Relaxed point defects in Ba2MgO3 (C2/c)

Each is one defect in a periodic cell, named by the atoms that it adds and removes. Nearby atoms may have rearranged, and its site needn't be the most stable one. Unless it was free, the lattice is the bulk crystal's, which may come from another functional.

One O vacancy (Ba24Mg12O35, charge +2), relaxed in r2SCAN:
71
Lattice="-8.8573 -5.7073 0.012 -8.8573 5.7073 0.012 0.6426 0 -12.5992" pbc="T T T"
O -9.667 -1.122 -12.181
O -6.841 4.702 -12.174
O -3.988 -1.139 -12.128
Ba -12.663 -1.225 -11.61
Ba -9.695 4.507 -11.612
Ba -6.729 -1.182 -11.52
O -6.426 -3.756 -10.942
O -9.35 1.915 -10.902
O -3.451 1.887 -10.932
Ba -9.695 -3.362 -10.666
Ba -12.636 2.326 -10.681
Ba -6.756 2.383 -10.657
Mg -15.601 0.04 -10.482
Mg -9.676 -0.007 -10.516
Mg -3.797 -0.015 -10.498
O -8.378 -5.689 -9.459
O -11.307 -0.07 -9.47
O -5.463 -0.017 -9.504
O -14.286 -0.978 -9.445
O -8.366 -1.003 -9.435
O -2.468 -0.987 -9.444
Mg -12.926 -0.018 -8.389
Mg -7.046 -0.005 -8.391
Mg -1.136 0.01 -8.383
Ba -7.022 -3.377 -8.22
Ba -10.02 2.339 -8.199
Ba -4.097 2.327 -8.209
O -13.258 1.893 -7.972
O -7.387 1.903 -7.992
O -10.362 -3.804 -7.924
Ba -7.072 4.509 -7.254
Ba -9.995 -1.233 -7.248
Ba -4.08 -1.222 -7.244
O -12.758 -1.136 -6.77
O -6.886 -1.126 -6.781
O -9.832 4.606 -6.751
O -7.241 -4.606 -5.84
O -10.145 1.059 -5.824
O -4.4 1.081 -5.778
Ba -7.131 1.236 -5.447
Ba -10.015 -4.481 -5.307
Ba -12.929 1.188 -5.34
O -3.784 -1.937 -4.639
O -6.741 3.807 -4.6
Ba -13.059 -2.357 -4.456
Ba -6.958 -2.365 -4.537
Ba -10.01 3.374 -4.4
O -9.532 -1.905 -4.347
Mg -4.18 -0.055 -4.178
Mg -15.942 0.019 -4.191
Mg -10.007 0.004 -4.16
O -8.71 1.115 -3.165
O -11.648 0.046 -3.129
O -2.867 0.946 -3.108
O -14.639 1 -3.084
O -8.697 5.704 -3.126
O -5.798 -0.3 -3.048
Mg -7.327 0.326 -2.182
Mg -13.278 0 -2.074
Mg -1.464 0.006 -2.086
Ba -10.711 -2.364 -1.906
Ba -4.272 -2.407 -1.911
Ba -7.378 3.486 -1.914
O -13.516 -1.944 -1.68
O -10.615 3.809 -1.64
Ba -7.426 -4.509 -0.88
Ba -4.451 1.147 -0.878
Ba -10.317 1.227 -0.91
O -10.116 -4.566 -0.47
O -7.23 1.089 -0.46
O -13.089 1.068 -0.429

One O vacancy (Ba24Mg12O35, charge +1, atomic moments summing to 0.3 μB), relaxed in r2SCAN:
71
Lattice="-8.8573 -5.7073 0.012 -8.8573 5.7073 0.012 0.6426 0 -12.5992" pbc="T T T"
O -9.82 -1.121 -12.131
O -3.977 -1.128 -12.125
O -6.873 4.648 -12.15
Ba -12.642 -1.223 -11.623
Ba -9.696 4.496 -11.627
Ba -6.733 -1.19 -11.546
O -6.423 -3.774 -10.926
O -9.351 1.91 -10.904
O -3.457 1.894 -10.926
Ba -9.703 -3.368 -10.677
Ba -12.642 2.331 -10.682
Ba -6.752 2.368 -10.675
Mg -15.604 0.022 -10.485
Mg -9.699 -0.002 -10.498
Mg -3.797 -0.008 -10.501
O -8.374 -5.702 -9.452
O -5.442 -0.01 -9.472
O -14.282 -0.98 -9.438
O -8.369 -0.99 -9.433
O -2.468 -0.989 -9.447
O -11.32 -0.02 -9.443
Mg -12.94 -0.003 -8.379
Mg -7.044 0.005 -8.379
Mg -1.135 0.003 -8.389
Ba -7.041 -3.371 -8.2
Ba -10.002 2.339 -8.192
Ba -4.093 2.337 -8.207
O -10.348 -3.804 -7.951
O -13.285 1.904 -7.966
O -7.379 1.912 -7.978
Ba -10.004 -1.225 -7.23
Ba -4.087 -1.222 -7.245
Ba -7.06 4.503 -7.247
O -12.777 -1.119 -6.762
O -6.882 -1.115 -6.766
O -9.83 4.6 -6.756
O -7.24 -4.596 -5.824
O -10.168 1.09 -5.818
O -4.326 1.1 -5.809
Ba -7.085 1.23 -5.383
Ba -10.019 -4.489 -5.327
Ba -12.947 1.206 -5.336
O -3.778 -1.924 -4.627
O -6.722 3.806 -4.608
Ba -7.014 -2.347 -4.487
O -9.629 -1.908 -4.522
Ba -13.008 -2.346 -4.431
Ba -10.01 3.368 -4.39
Mg -15.933 0.009 -4.187
Mg -10.01 0.005 -4.175
Mg -4.144 -0.025 -4.197
O -8.691 1.07 -3.154
O -5.772 -0.12 -3.123
O -11.638 0.031 -3.123
O -14.616 0.994 -3.106
O -2.821 0.965 -3.125
O -8.69 5.695 -3.126
Mg -13.269 -0.002 -2.073
Mg -1.457 -0.006 -2.085
Mg -7.375 0.117 -2.117
Ba -10.582 -2.365 -1.898
Ba -4.33 -2.38 -1.911
Ba -7.358 3.402 -1.914
O -13.532 -1.934 -1.675
O -10.644 3.797 -1.652
Ba -7.398 -4.529 -0.905
Ba -10.318 1.215 -0.915
Ba -4.455 1.17 -0.917
O -10.121 -4.584 -0.465
O -7.208 1.102 -0.458
O -13.106 1.091 -0.441

One Ba vacancy (Ba23Mg12O36, charge -2), relaxed in r2SCAN:
71
Lattice="-8.8573 -5.7073 0.012 -8.8573 5.7073 0.012 0.6426 0 -12.5992" pbc="T T T"
O -9.799 -1.096 -12.167
O -3.967 -1.115 -12.099
O -6.9 4.601 -12.118
Ba -12.639 -1.274 -11.6
Ba -6.759 -1.193 -11.595
Ba -9.815 4.512 -11.637
O -6.475 -3.783 -11.06
O -3.36 1.893 -10.918
O -9.452 1.964 -10.946
Ba -6.85 2.396 -10.655
Mg -9.747 0.053 -10.567
Ba -12.764 2.302 -10.636
Ba -9.495 -3.338 -10.519
Mg -3.815 0.026 -10.485
Mg -15.666 0.074 -10.468
O -8.511 5.585 -9.555
O -8.388 -0.775 -9.499
O -11.327 -0.168 -9.513
O -5.452 0.098 -9.466
O -2.58 -1.042 -9.397
O -14.283 -0.879 -9.443
Mg -12.865 -0.027 -8.368
Mg -1.22 -0.038 -8.398
Mg -7.065 0.083 -8.386
Ba -10.062 2.344 -8.168
Ba -4.141 2.341 -8.188
O -10.448 -3.847 -7.976
O -7.341 2.027 -7.98
O -12.847 1.874 -7.912
Ba -9.826 -1.302 -7.285
Ba -4.366 -1.335 -7.306
Ba -7.073 4.752 -7.274
O -12.767 -1.133 -6.746
O -6.985 -0.913 -6.708
O -9.793 4.597 -6.748
O -10.137 1.099 -5.804
O -4.301 1.093 -5.843
O -7.284 -4.604 -5.669
Ba -9.975 -4.503 -5.383
Ba -12.953 1.164 -5.354
Ba -7.083 1.324 -5.367
O -9.677 -1.929 -4.599
O -3.851 -1.94 -4.631
O -6.639 3.824 -4.591
Ba -7.057 -2.325 -4.534
Ba -12.914 -2.371 -4.404
Ba -10.083 3.367 -4.395
Mg -9.999 -0.021 -4.205
Mg -4.13 -0.016 -4.235
Mg -15.912 -0.023 -4.114
O -2.762 0.956 -3.195
O -11.625 -0.011 -3.137
O -5.705 0.045 -3.106
O -14.573 0.964 -3.069
O -8.687 0.983 -3.126
O -8.69 5.576 -3.092
Mg -7.343 -0.008 -2.079
Mg -1.474 -0.038 -2.1
Mg -13.236 -0.034 -2.05
Ba -4.52 -2.366 -1.901
Ba -10.283 -2.344 -1.869
Ba -7.327 3.347 -1.886
O -13.567 -1.947 -1.665
O -7.664 -1.917 -1.688
O -10.766 3.784 -1.695
Ba -10.339 1.244 -0.959
Ba -7.404 -4.518 -0.949
Ba -4.361 1.196 -0.929
O -10.177 -4.61 -0.482
O -13.071 1.079 -0.431
O -7.203 1.113 -0.448

One Ba vacancy (Ba23Mg12O36, charge -1, atomic moments summing to 0.9 μB), relaxed in r2SCAN:
71
Lattice="-8.8573 -5.7073 0.012 -8.8573 5.7073 0.012 0.6426 0 -12.5992" pbc="T T T"
O -9.81 -1.098 -12.156
O -3.967 -1.112 -12.101
O -6.894 4.598 -12.127
Ba -12.645 -1.278 -11.613
Ba -6.759 -1.197 -11.588
Ba -9.812 4.519 -11.635
O -6.464 -3.791 -11.057
O -3.356 1.893 -10.92
O -9.454 1.964 -10.944
Ba -12.749 2.309 -10.658
Ba -6.849 2.404 -10.665
Mg -9.746 0.056 -10.563
Ba -9.494 -3.337 -10.518
Mg -3.815 0.025 -10.485
Mg -15.663 0.064 -10.47
O -8.505 5.583 -9.552
O -8.395 -0.774 -9.481
O -11.339 -0.141 -9.513
O -5.447 0.104 -9.453
O -2.581 -1.037 -9.387
O -14.289 -0.898 -9.439
Mg -12.881 -0.042 -8.371
Mg -1.214 -0.029 -8.399
Mg -7.063 0.09 -8.391
Ba -4.147 2.341 -8.205
Ba -10.042 2.359 -8.179
O -10.451 -3.841 -7.968
O -7.34 2.028 -7.961
O -12.827 1.87 -7.923
Ba -9.854 -1.296 -7.28
Ba -4.336 -1.317 -7.304
Ba -7.075 4.735 -7.283
O -12.769 -1.131 -6.743
O -6.99 -0.894 -6.698
O -9.787 4.607 -6.745
O -4.305 1.072 -5.853
O -10.137 1.097 -5.81
O -7.225 -4.6 -5.673
Ba -9.98 -4.5 -5.378
Ba -12.953 1.158 -5.329
Ba -7.084 1.336 -5.337
O -9.67 -1.933 -4.607
O -3.859 -1.943 -4.642
O -6.638 3.817 -4.602
Ba -7.054 -2.327 -4.493
Ba -12.905 -2.38 -4.395
Ba -10.09 3.363 -4.384
Mg -9.999 -0.026 -4.206
Mg -4.135 -0.026 -4.232
Mg -15.911 -0.037 -4.112
O -11.633 -0.017 -3.153
O -2.767 0.955 -3.206
O -5.722 0.034 -3.123
O -14.582 0.963 -3.072
O -8.691 0.983 -3.128
O -8.697 5.581 -3.115
Mg -13.236 -0.035 -2.055
Mg -7.35 -0.006 -2.076
Mg -1.474 -0.033 -2.104
Ba -4.513 -2.37 -1.898
Ba -10.289 -2.345 -1.861
Ba -7.329 3.341 -1.88
O -13.569 -1.945 -1.671
O -7.666 -1.916 -1.694
O -10.763 3.789 -1.696
Ba -10.342 1.242 -0.963
Ba -7.414 -4.512 -0.945
Ba -4.363 1.198 -0.931
O -10.177 -4.607 -0.484
O -13.07 1.079 -0.44
O -7.209 1.112 -0.446

One Mg vacancy (Ba24Mg11O36, charge -2), relaxed in r2SCAN:
71
Lattice="-8.8573 -5.7073 0.012 -8.8573 5.7073 0.012 0.6426 0 -12.5992" pbc="T T T"
O -9.853 -1.109 -12.135
O -4.006 -1.12 -12.129
O -6.972 4.555 -12.058
Ba -6.785 -1.142 -11.929
Ba -12.645 -1.286 -11.645
Ba -9.72 4.475 -11.635
O -6.418 -3.809 -10.887
O -9.428 1.922 -10.883
O -3.383 1.9 -10.925
Ba -9.617 -3.37 -10.734
Ba -12.693 2.327 -10.708
Ba -6.801 2.385 -10.58
Mg -15.615 -0.002 -10.463
Mg -9.71 0.006 -10.51
Mg -3.822 0.02 -10.518
O -8.347 -0.952 -9.468
O -14.268 -0.987 -9.422
O -2.488 -0.962 -9.44
O -11.327 -0.045 -9.441
O -5.374 0.103 -9.358
O -8.372 5.693 -9.424
Mg -12.937 -0.001 -8.374
Mg -7.039 0.031 -8.368
Mg -1.136 0.022 -8.398
Ba -7.062 -3.336 -8.166
Ba -4.017 2.344 -8.22
Ba -10.049 2.363 -8.188
O -10.263 -3.764 -7.981
O -13.297 1.907 -7.989
O -7.468 1.905 -7.88
Ba -4.128 -1.213 -7.254
Ba -9.964 -1.177 -7.236
Ba -7.044 4.476 -7.219
O -12.797 -1.116 -6.756
O -6.891 -1.09 -6.753
O -9.81 4.632 -6.776
O -10.336 1.102 -5.891
O -4.136 1.109 -5.869
O -7.203 -4.593 -5.803
Ba -9.924 -4.444 -5.339
Ba -13.027 1.238 -5.344
Ba -7.037 1.196 -5.214
O -3.742 -1.941 -4.64
O -9.681 -1.835 -4.6
O -6.648 3.814 -4.631
Ba -12.925 -2.341 -4.387
Ba -10.013 3.401 -4.403
Mg -4.029 -0.019 -4.251
Mg -15.902 0.001 -4.169
Mg -10.072 0.082 -4.214
Ba -7.089 -2.169 -4.114
O -8.871 1.327 -3.305
O -5.65 -0.036 -3.246
O -2.726 0.986 -3.174
O -8.69 5.644 -3.159
O -11.66 -0.021 -3.122
O -14.57 0.987 -3.117
Mg -13.259 -0.029 -2.056
Mg -1.448 -0.029 -2.086
Ba -10.357 -2.418 -1.884
Ba -4.376 -2.395 -1.917
Ba -7.416 3.229 -1.908
O -13.633 -1.933 -1.667
O -7.84 -2.291 -1.604
O -10.682 3.78 -1.644
Ba -4.667 1.123 -1.053
Ba -10.166 1.165 -0.995
Ba -7.339 -4.642 -0.921
O -10.12 -4.664 -0.446
O -13.114 1.074 -0.433
O -7.22 1.296 -0.215

One Mg vacancy (Ba24Mg11O36, charge -1, atomic moments summing to 0.9 μB), relaxed in r2SCAN:
71
Lattice="-8.8573 -5.7073 0.012 -8.8573 5.7073 0.012 0.6426 0 -12.5992" pbc="T T T"
O -9.834 -1.117 -12.133
O -4.014 -1.115 -12.134
O -6.902 4.562 -12.073
Ba -6.776 -1.193 -11.792
Ba -12.648 -1.28 -11.641
Ba -9.737 4.478 -11.637
O -3.409 1.903 -10.951
O -6.416 -3.802 -10.888
O -9.412 1.924 -10.877
Ba -9.647 -3.375 -10.715
Ba -12.671 2.325 -10.699
Ba -6.806 2.383 -10.584
Mg -15.605 0.008 -10.455
Mg -9.71 0.003 -10.507
Mg -3.825 0.024 -10.528
O -8.352 -0.965 -9.463
O -14.275 -0.995 -9.418
O -2.491 -0.954 -9.449
O -11.325 -0.044 -9.44
O -5.408 0.088 -9.412
O -8.377 5.675 -9.444
Mg -12.936 -0.006 -8.373
Mg -7.043 0.022 -8.377
Mg -1.133 0.018 -8.4
Ba -7.066 -3.341 -8.161
Ba -4.031 2.347 -8.22
Ba -10.059 2.361 -8.185
O -10.268 -3.77 -7.98
O -13.292 1.903 -7.982
O -7.444 1.917 -7.938
Ba -4.125 -1.205 -7.259
Ba -9.966 -1.181 -7.228
Ba -7.048 4.485 -7.216
O -12.774 -1.116 -6.756
O -6.885 -1.085 -6.757
O -9.809 4.63 -6.775
O -10.281 1.102 -5.864
O -4.144 1.115 -5.874
O -7.202 -4.578 -5.802
Ba -9.937 -4.446 -5.337
Ba -13.008 1.225 -5.336
Ba -7.04 1.204 -5.229
O -3.764 -1.936 -4.647
O -9.651 -1.839 -4.569
O -6.658 3.822 -4.628
Ba -12.938 -2.342 -4.398
Ba -10.04 3.403 -4.412
Mg -4.042 -0.011 -4.253
Ba -7.055 -2.185 -4.187
Mg -15.905 0.014 -4.173
Mg -10.053 0.071 -4.192
O -5.672 -0.012 -3.256
O -8.853 1.33 -3.273
O -2.743 0.991 -3.156
O -11.648 -0.032 -3.11
O -14.576 0.985 -3.109
O -8.685 5.638 -3.148
Mg -13.26 -0.033 -2.057
Mg -1.451 -0.025 -2.084
Ba -7.413 3.268 -1.978
Ba -10.363 -2.407 -1.885
Ba -4.397 -2.392 -1.913
O -13.628 -1.945 -1.668
O -7.736 -2.283 -1.574
O -10.687 3.788 -1.641
Ba -4.662 1.118 -1.075
Ba -10.203 1.176 -0.979
Ba -7.355 -4.642 -0.903
O -10.093 -4.652 -0.448
O -13.119 1.072 -0.432
O -7.334 1.27 -0.233

One interstitial O atom (Ba24Mg12O37, charge -2), relaxed in r2SCAN:
73
Lattice="-8.8573 -5.7073 0.012 -8.8573 5.7073 0.012 0.6426 0 -12.5992" pbc="T T T"
O -3.871 -1.137 -12.206
O -6.931 4.605 -12.152
O -9.845 -1.093 -12.108
Ba -12.665 -1.228 -11.625
Ba -6.98 -1.168 -11.614
Ba -9.729 4.427 -11.615
O -3.656 1.811 -11.032
O -9.118 1.853 -11.004
O -6.688 -3.777 -10.903
Ba -6.634 2.337 -10.72
Ba -9.862 -3.353 -10.595
Mg -3.848 -0.062 -10.567
Ba -12.93 2.434 -10.638
Mg -15.68 -0.005 -10.496
Mg -9.931 -0.035 -10.357
O -14.245 -0.862 -9.506
O -5.443 -0.257 -9.509
O -11.331 -1.591 -9.433
O -8.415 -0.863 -9.361
O -2.472 -0.896 -9.445
O -11.33 0.979 -9.434
O -8.36 5.451 -9.37
Mg -12.728 -0.036 -8.511
Mg -6.98 -0.005 -8.371
Mg -1.097 -0.061 -8.325
Ba -3.94 2.353 -8.282
Ba -7.165 -3.371 -8.16
Ba -9.732 2.434 -8.227
O -7.116 1.93 -7.976
O -13.539 1.854 -7.862
O -10.146 -3.896 -7.847
Ba -4.074 -1.28 -7.264
Ba -6.821 4.54 -7.265
Ba -9.995 -1.227 -7.243
O -12.814 -1.093 -6.758
O -6.872 -1.102 -6.726
O -9.93 4.572 -6.673
O -7.266 -4.629 -5.771
O -10.133 1.102 -5.821
O -4.242 1.073 -5.812
Ba -12.994 1.191 -5.395
Ba -7.02 1.218 -5.354
Ba -10.002 -4.535 -5.306
O -3.787 -1.962 -4.606
O -6.68 3.783 -4.598
O -9.706 -1.941 -4.55
Ba -12.931 -2.366 -4.411
Ba -7.075 -2.365 -4.382
Ba -10.04 3.317 -4.385
Mg -4.117 -0.057 -4.217
Mg -15.933 -0.037 -4.163
Mg -10.023 -0.016 -4.191
O -5.762 -0.066 -3.187
O -11.651 -0.009 -3.133
O -2.794 0.916 -3.145
O -14.615 0.979 -3.123
O -8.687 0.979 -3.145
O -8.683 5.642 -3.093
Mg -1.47 -0.056 -2.074
Mg -13.279 -0.016 -2.076
Mg -7.369 -0.037 -2.105
Ba -10.372 -2.366 -1.856
Ba -4.405 -2.391 -1.895
Ba -7.368 3.342 -1.897
O -13.596 -1.941 -1.718
O -7.766 -1.924 -1.681
O -10.657 3.745 -1.673
Ba -4.444 1.173 -0.972
Ba -7.424 -4.488 -0.925
Ba -10.308 1.191 -0.873
O -10.202 -4.634 -0.466
O -7.179 1.079 -0.508
O -13.169 1.103 -0.446

One interstitial O atom (Ba24Mg12O37, charge -1, atomic moments summing to 0.9 μB), relaxed in r2SCAN:
73
Lattice="-8.8573 -5.7073 0.012 -8.8573 5.7073 0.012 0.6426 0 -12.5992" pbc="T T T"
O -3.957 -1.14 -12.161
O -9.818 -1.097 -12.137
O -6.92 4.593 -12.135
Ba -12.679 -1.229 -11.643
Ba -6.841 -1.198 -11.638
Ba -9.704 4.456 -11.632
O -3.549 1.831 -10.997
O -9.237 1.879 -10.952
O -6.529 -3.788 -10.914
Ba -6.692 2.327 -10.698
Ba -12.793 2.378 -10.658
Ba -9.787 -3.366 -10.645
Mg -15.65 -0.001 -10.495
Mg -9.776 -0.034 -10.455
Mg -3.821 -0.044 -10.532
O -14.288 -0.933 -9.46
O -5.419 -0.103 -9.458
O -11.329 -1.576 -9.434
O -2.472 -0.983 -9.445
O -8.372 -0.933 -9.407
O -11.329 0.569 -9.431
O -8.383 5.604 -9.421
Mg -12.885 -0.034 -8.411
Mg -7.01 -0.001 -8.372
Mg -1.123 -0.044 -8.358
Ba -7.11 -3.38 -8.18
Ba -4.015 2.342 -8.235
Ba -9.866 2.379 -8.209
O -7.273 1.919 -7.964
O -10.252 -3.877 -7.882
O -13.423 1.88 -7.915
Ba -4.098 -1.252 -7.247
Ba -9.982 -1.227 -7.224
Ba -6.961 4.509 -7.24
O -12.841 -1.097 -6.729
O -6.882 -1.113 -6.744
O -9.844 4.568 -6.718
O -7.249 -4.614 -5.794
O -10.168 1.102 -5.821
O -4.271 1.086 -5.818
Ba -12.986 1.205 -5.359
Ba -10.013 -4.521 -5.325
Ba -7.043 1.211 -5.341
O -9.689 -1.929 -4.576
O -3.774 -1.935 -4.612
O -6.713 3.782 -4.595
Ba -12.951 -2.36 -4.39
Ba -7.068 -2.356 -4.384
Ba -10.026 3.336 -4.381
Mg -15.934 -0.025 -4.174
Mg -10.029 -0.013 -4.193
Mg -4.122 -0.032 -4.209
O -5.756 -0.038 -3.167
O -11.651 -0.006 -3.134
O -2.794 0.945 -3.145
O -14.61 0.978 -3.125
O -8.693 0.978 -3.143
O -8.689 5.669 -3.112
Mg -13.274 -0.013 -2.075
Mg -7.368 -0.025 -2.093
Mg -1.465 -0.033 -2.082
Ba -10.352 -2.359 -1.877
Ba -4.42 -2.371 -1.899
Ba -7.376 3.35 -1.895
O -13.614 -1.929 -1.692
O -7.732 -1.926 -1.683
O -10.67 3.772 -1.668
Ba -4.432 1.187 -0.955
Ba -7.4 -4.497 -0.937
Ba -10.316 1.204 -0.909
O -10.173 -4.621 -0.462
O -7.196 1.093 -0.485
O -13.134 1.101 -0.446

One interstitial Ba atom (Ba25Mg12O36, charge +2), loosely relaxed in r2SCAN:
73
Lattice="-8.8573 -5.7073 0.012 -8.8573 5.7073 0.012 0.6426 0 -12.5992" pbc="T T T"
O -3.828 -1.114 -12.207
O -9.803 -1.076 -12.137
O -7.091 4.497 -12.033
Ba -9.874 4.61 -12.003
Ba -6.73 -1.281 -11.704
Ba -12.464 -1.142 -11.674
Ba -5.966 2.172 -11.055
O -6.308 -3.785 -11.015
O -3.415 1.846 -11.004
O -9.609 1.911 -10.952
Ba -12.555 2.347 -10.801
Ba -9.677 -3.352 -10.701
Mg -15.561 0.068 -10.561
Mg -3.684 -0.073 -10.538
Mg -9.674 0.009 -10.48
O -5.357 -0.074 -9.555
O -8.326 -5.427 -9.47
O -14.323 -1.027 -9.484
O -8.326 -1.004 -9.486
O -2.331 -1.026 -9.486
Ba -8.33 3.44 -9.51
O -11.298 -0.106 -9.391
Mg -6.992 0.013 -8.48
Mg -12.975 -0.077 -8.417
Mg -1.101 0.068 -8.398
Ba -6.97 -3.353 -8.257
Ba -4.102 2.355 -8.156
O -13.23 1.849 -7.964
O -7.131 1.907 -8.009
O -10.363 -3.783 -7.949
Ba -10.664 2.17 -7.901
Ba -9.919 -1.277 -7.258
Ba -4.191 -1.148 -7.286
Ba -6.821 4.586 -6.979
O -9.606 4.507 -6.912
O -6.86 -1.077 -6.825
O -12.854 -1.117 -6.746
O -4.294 1.092 -5.888
O -7.123 -4.578 -5.785
O -10.228 1.052 -5.771
Ba -9.935 -4.508 -5.384
Ba -7.026 1.224 -5.395
Ba -12.993 1.19 -5.255
O -3.688 -1.924 -4.762
O -9.656 -1.945 -4.638
O -6.634 3.831 -4.533
Ba -12.875 -2.379 -4.365
Ba -7.058 -2.315 -4.445
Ba -9.949 3.354 -4.421
Mg -4.075 -0.034 -4.296
Mg -10.005 -0.045 -4.188
Mg -15.866 0.036 -4.121
O -2.757 1.021 -3.293
O -5.685 -0.057 -3.229
O -17.513 0.016 -3.172
O -8.658 0.966 -3.179
O -11.626 -0.066 -3.126
O -14.556 1.013 -3.075
Mg -1.446 0.043 -2.251
Mg -7.307 -0.042 -2.17
Mg -13.241 -0.038 -2.067
Ba -4.455 -2.375 -1.997
Ba -10.242 -2.311 -1.922
Ba -7.368 3.352 -1.94
O -10.692 3.84 -1.837
O -7.643 -1.947 -1.723
O -13.636 -1.926 -1.594
Ba -4.318 1.191 -1.117
Ba -7.371 -4.511 -0.979
Ba -10.296 1.224 -0.964
O -10.185 -4.569 -0.589
O -7.092 1.056 -0.583
O -13.027 1.091 -0.478

One interstitial Ba atom (Ba25Mg12O36, charge +1, atomic moments summing to 0.4 μB), loosely relaxed in r2SCAN:
73
Lattice="-8.8573 -5.7073 0.012 -8.8573 5.7073 0.012 0.6426 0 -12.5992" pbc="T T T"
O -3.826 -1.11 -12.208
O -9.753 -1.034 -12.123
O -7.112 4.482 -12.048
Ba -9.876 4.634 -11.958
Ba -6.735 -1.251 -11.694
Ba -12.401 -1.147 -11.657
Ba -5.924 2.177 -11.085
O -6.371 -3.801 -11.022
O -3.375 1.825 -10.992
O -9.846 1.993 -11.012
Ba -12.573 2.345 -10.804
Ba -9.637 -3.346 -10.673
Mg -15.573 0.036 -10.565
Mg -3.684 -0.085 -10.527
Mg -9.598 0.063 -10.431
O -8.325 -5.501 -9.464
O -8.342 -1.206 -9.462
O -14.292 -1.026 -9.515
O -2.357 -1.04 -9.451
O -5.352 -0.118 -9.547
Ba -8.336 3.323 -9.521
O -11.28 -0.122 -9.384
Mg -7.053 0.06 -8.546
Mg -12.966 -0.083 -8.427
Mg -1.093 0.031 -8.391
Ba -7.006 -3.345 -8.282
Ba -4.11 2.339 -8.158
O -13.256 1.835 -7.965
O -10.325 -3.81 -7.938
O -6.909 1.986 -7.942
Ba -10.712 2.187 -7.899
Ba -9.93 -1.279 -7.261
Ba -4.248 -1.144 -7.296
Ba -6.819 4.614 -7.019
O -9.585 4.489 -6.892
O -12.849 -1.116 -6.751
O -6.904 -1.034 -6.84
O -4.246 1.084 -5.875
O -7.144 -4.552 -5.774
O -10.24 1.061 -5.764
Ba -9.946 -4.508 -5.387
Ba -6.997 1.238 -5.413
Ba -13.001 1.19 -5.26
O -3.697 -1.934 -4.75
O -9.667 -1.941 -4.62
Ba -7.067 -2.299 -4.454
O -6.622 3.846 -4.545
Ba -12.868 -2.374 -4.375
Ba -9.953 3.352 -4.42
Mg -4.06 -0.041 -4.288
Mg -10.009 -0.034 -4.185
Mg -15.873 0.041 -4.132
O -2.754 1.02 -3.281
O -5.677 -0.059 -3.234
O -17.514 0.003 -3.175
O -8.659 0.977 -3.182
O -11.635 -0.051 -3.129
O -14.562 1.018 -3.087
Mg -7.305 -0.034 -2.183
Mg -1.438 0.046 -2.241
Mg -13.254 -0.039 -2.075
Ba -4.454 -2.374 -1.989
Ba -10.242 -2.293 -1.909
Ba -7.361 3.359 -1.938
O -10.697 3.854 -1.821
O -7.639 -1.939 -1.737
O -13.616 -1.929 -1.611
Ba -4.31 1.197 -1.105
Ba -7.368 -4.504 -0.974
Ba -10.321 1.245 -0.945
O -10.161 -4.547 -0.6
O -7.062 1.073 -0.619
O -13.077 1.082 -0.486

One interstitial Mg atom (Ba24Mg13O36, charge +2), relaxed in r2SCAN:
73
Lattice="-8.8573 -5.7073 0.012 -8.8573 5.7073 0.012 0.6426 0 -12.5992" pbc="T T T"
Mg -5.408 2.895 -12.565
O -3.994 -1.066 -12.152
O -6.627 4.392 -12.072
O -9.761 -1.082 -12.044
Ba -6.732 -1.115 -11.651
Ba -9.75 4.471 -11.626
Ba -12.38 -1.009 -11.405
O -4.079 2.114 -11.235
O -6.496 -3.821 -10.913
O -9.454 1.914 -10.823
Ba -9.448 -3.377 -10.681
Ba -12.715 2.449 -10.662
Mg -3.96 0.185 -10.605
Mg -15.547 -0.066 -10.48
Mg -9.633 0.005 -10.383
Ba -6.962 2.362 -10.254
O -2.551 -0.713 -9.565
O -8.368 5.553 -9.514
O -8.316 -1.053 -9.409
O -5.489 0.115 -9.411
O -14.244 -0.939 -9.315
O -11.24 -0.018 -9.278
Mg -1.135 0.04 -8.455
Mg -12.907 0.028 -8.266
Mg -7.062 -0.048 -8.3
Ba -4.006 2.405 -8.176
O -10.266 -3.742 -8.076
Ba -6.982 -3.386 -8.144
Ba -10.17 2.334 -8.114
O -13.205 1.956 -7.942
O -7.589 1.82 -7.828
Ba -4.111 -1.139 -7.296
Ba -9.935 -1.202 -7.15
Ba -7.093 4.482 -7.185
O -9.917 4.657 -6.806
O -12.752 -1.129 -6.671
O -6.86 -1.146 -6.707
O -4.3 1.148 -5.866
O -7.172 -4.604 -5.817
O -10.284 1.12 -5.712
Ba -9.956 -4.436 -5.367
Ba -13.001 1.179 -5.286
Ba -7.095 1.199 -5.309
O -3.863 -1.924 -4.656
O -6.738 3.816 -4.607
O -9.622 -1.891 -4.548
Ba -10.192 3.422 -4.509
Ba -7.016 -2.319 -4.354
Ba -12.991 -2.37 -4.346
Mg -4.126 -0.005 -4.275
Mg -15.886 0.032 -4.178
Mg -10.063 -0.009 -4.107
O -2.71 0.929 -3.27
O -8.644 -5.641 -3.141
O -5.691 0.04 -3.132
O -14.556 0.936 -3.063
O -8.707 0.978 -3.065
O -11.655 -0.176 -2.975
Ba -7.731 3.375 -2.22
Mg -1.408 -0.009 -2.14
Mg -13.314 -0.125 -1.951
Mg -7.288 0.07 -2.036
Ba -4.435 -2.4 -1.926
Ba -10.17 -2.327 -1.883
O -10.623 3.798 -1.718
O -7.603 -1.862 -1.606
O -13.847 -2.012 -1.429
Ba -4.172 1.051 -1.104
Ba -7.312 -4.542 -0.91
Ba -10.36 1.203 -0.884
O -10.178 -4.646 -0.466
O -7.106 1.32 -0.476
O -13.137 1.1 -0.388
